Relaxed surfaces of LaAgZnAs2 (P3m1)

Miller indices refer to the conventional cell with roughly a = 4.3 Å, c = 7.0 Å. A slab's termination, or an adsorbate's site, needn't be the most stable one. Unless it was free, the lattice is the bulk crystal's, which may come from another functional.

A (10-11) slab (5 Ag, 10 As, 5 La and 5 Zn atoms), relaxed in r2SCAN+rVV10 with the first 11 atoms held:
25
Lattice="4.3131 0 0 2.1566 7.9187 0 0 0 30.758" pbc="T T F"
La 2.157 4.412 12.149
As 4.313 2.2 12.378
Zn 2.157 0.831 13.057
Ag 4.313 5.994 14.407
As 2.157 4.717 15.136
La 4.313 2.65 15.443
As 2.157 0.439 15.671
Zn 2.157 6.988 16.351
Ag 2.157 4.232 17.701
As 4.313 2.955 18.43
La 2.157 0.889 18.736
As 4.313 0.196 8.3
Ag 2.157 1.508 8.561
La 4.313 6.133 8.853
As 2.157 3.995 9.149
Zn 4.313 2.619 9.766
Ag 2.157 7.798 10.927
As 4.313 6.528 11.828
As 2.157 6.618 18.941
Zn 4.313 5.257 19.559
Ag 4.313 2.214 20.949
As 2.157 1.045 21.949
La 2.157 6.904 21.882
Zn 2.157 3.502 22.065
As 4.313 4.803 22.111

A (10-12) slab (6 Ag, 12 As, 6 La and 6 Zn atoms), relaxed in r2SCAN+rVV10 with the first 10 atoms held:
30
Lattice="4.3131 0 0 0 10.2256 0 0 0 29.2644" pbc="T T F"
As 2.157 7.382 12.921
Zn 0 5.866 13.123
La 0 9.549 13.417
Ag 0 2.823 13.514
As 2.157 1.379 13.793
As 0 4.653 15.472
Zn 2.157 3.137 15.674
La 2.157 6.82 15.968
Ag 2.157 0.094 16.064
As 0 8.876 16.343
As 2.157 2.487 7.836
La 0 4.717 8.262
Zn 0 1.373 8.394
As 2.157 6.784 8.365
Ag 0 7.982 8.95
As 0 10.105 10.407
Zn 2.157 8.541 10.525
Ag 2.157 5.677 10.778
La 2.157 2.107 10.909
As 0 4.18 11.212
As 2.157 1.947 18.01
Zn 0 0.473 18.205
Ag 0 7.523 18.539
La 0 4.069 18.571
As 2.157 6.115 18.983
Zn 2.157 8.325 20.058
As 0 9.501 20.505
La 2.157 1.38 21.009
Ag 2.157 4.616 21.099
As 0 3.267 21.501

A (0001) slab (2 Ag, 4 As, 2 La and 2 Zn atoms), relaxed in r2SCAN+rVV10 with the first 4 atoms held:
10
Lattice="4.3131 0 0 -2.1566 3.7353 0 0 0 27.812" pbc="T T F"
As 2.157 1.245 12.228
Ag 0 2.49 13.01
Zn 2.157 1.245 14.802
As 0 2.49 15.69
Zn 2.157 1.245 8.253
As 0 2.49 8.505
La 0 0 10.603
La 0 0 17.607
As 2.157 1.245 19.262
Ag 0 2.49 19.806
